Relaxed structures from a DFT study of one W atom on free-standing monolayer h-BN with a Stone-Wales defect

They can include metastable forms and reference structures, such as a clean host or a free molecule. Learned potentials proposed many of the starting structures, and made any amorphous part.

A slab (B36N36W, net moment 2 μB), relaxed in r2SCAN+rVV10:
73
Lattice="14.9964 0 0 -7.4982 12.9873 0 0 0 14" pbc="T T F"
B 1.873 0.365 5.645
B 4.368 0.362 5.63
B 6.865 0.361 5.63
B 9.363 0.361 5.63
B 11.86 0.362 5.63
B 14.355 0.365 5.645
N -0.635 1.807 5.629
N 1.866 1.807 5.629
N 4.365 1.804 5.632
N 6.865 1.804 5.632
N 9.363 1.804 5.632
N 11.863 1.804 5.632
B 0.616 2.528 5.629
B 3.117 2.527 5.63
B 5.615 2.526 5.633
B 8.114 2.526 5.633
B 10.613 2.526 5.633
B 13.111 2.527 5.63
N -1.884 3.969 5.628
N 0.616 3.969 5.626
N 3.116 3.969 5.628
N 5.615 3.969 5.632
N 8.114 3.969 5.633
N 10.613 3.969 5.632
B -0.634 4.691 5.627
B 1.866 4.691 5.627
B 4.365 4.69 5.63
B 6.864 4.69 5.633
B 9.363 4.69 5.633
B 11.863 4.69 5.63
N -3.133 6.133 5.629
N -0.634 6.133 5.626
N 1.866 6.133 5.626
N 4.365 6.133 5.628
N 6.864 6.133 5.631
N 9.364 6.133 5.631
B -1.884 6.854 5.627
B 0.616 6.855 5.626
B 3.115 6.854 5.627
B 5.614 6.854 5.63
B 8.114 6.854 5.632
B 10.614 6.854 5.63
N -4.383 8.297 5.627
N -1.883 8.297 5.626
N 0.616 8.298 5.626
N 3.115 8.297 5.626
N 5.614 8.297 5.627
N 8.114 8.297 5.631
B -3.133 9.018 5.627
B -0.634 9.019 5.626
B 1.865 9.019 5.626
B 4.364 9.018 5.627
B 6.863 9.016 5.629
B 9.365 9.016 5.629
N -5.631 10.46 5.627
N -3.133 10.462 5.625
N -0.634 10.462 5.626
N 1.865 10.462 5.626
N 4.364 10.462 5.625
N 6.862 10.46 5.627
B -4.381 11.182 5.628
B -1.883 11.184 5.627
B 0.616 11.184 5.628
B 3.114 11.184 5.627
B 5.612 11.182 5.628
B 8.114 11.175 5.646
N -6.883 12.627 5.645
N -4.38 12.626 5.628
N -1.883 12.627 5.628
N 0.616 12.627 5.629
N 3.114 12.627 5.628
N 5.612 12.626 5.628
W -6.882 12.584 8.375

A slab (B36N36W, net moment 4 μB), relaxed in r2SCAN+rVV10:
73
Lattice="14.9964 0 0 -7.4982 12.9873 0 0 0 14" pbc="T T F"
N -3.062 10.415 5.345
N -1.836 8.274 5.448
B -3.082 8.982 5.418
N -0.579 10.446 5.422
B -4.29 11.128 5.417
B -1.823 11.164 5.382
N -1.825 12.61 5.429
B 4.424 0.334 5.532
B 6.91 0.351 5.509
B -1.851 6.838 5.538
B 10.64 6.84 5.535
N -4.347 8.281 5.487
N 0.66 8.287 5.546
B -0.586 9.003 5.464
N -5.584 10.449 5.549
B 0.665 11.175 5.507
N -4.275 12.549 5.478
N 0.66 12.619 5.526
B 9.399 0.358 5.628
N 6.881 1.794 5.581
B 8.13 2.519 5.617
N 8.13 3.963 5.629
B 9.38 4.684 5.619
N -3.107 6.125 5.554
N -0.604 6.128 5.624
N 6.887 6.128 5.645
N 9.385 6.128 5.58
B 0.65 6.845 5.621
B 8.136 6.849 5.605
N 3.157 8.296 5.649
N 8.144 8.299 5.604
B 1.908 9.014 5.593
B 9.402 8.993 5.555
N 1.912 10.457 5.586
N 4.369 1.775 5.713
N 9.381 1.801 5.651
B 5.624 2.508 5.659
B 10.626 2.524 5.735
N 5.63 3.954 5.693
N 10.628 3.967 5.663
B 4.383 4.678 5.735
B 6.88 4.681 5.652
B 11.878 4.687 5.653
N 1.897 6.124 5.697
N 4.393 6.126 5.701
B 3.147 6.85 5.682
B 5.643 6.855 5.673
N 5.654 8.305 5.679
B 4.405 9.028 5.688
B 6.9 9.036 5.659
N 6.911 10.497 5.723
B 3.155 11.186 5.694
B 8.164 11.189 5.684
N 3.148 12.627 5.716
N -1.873 3.977 5.761
N 3.131 3.951 5.822
B -0.622 4.695 5.755
B 1.883 4.683 5.801
N 4.41 10.473 5.753
B 11.88 0.363 5.917
N 11.865 1.811 5.9
B 3.12 2.503 5.901
N 0.621 3.98 5.87
B 5.649 11.213 5.898
B 13.104 2.549 5.966
N 1.838 1.84 6.146
B 0.582 2.559 6.101
N 5.614 12.633 6.148
N -0.671 1.861 6.268
W -5.826 12.944 6.59
B 14.212 0.449 6.693
N -0.027 0.048 7.859
B -6.457 12.926 8.655
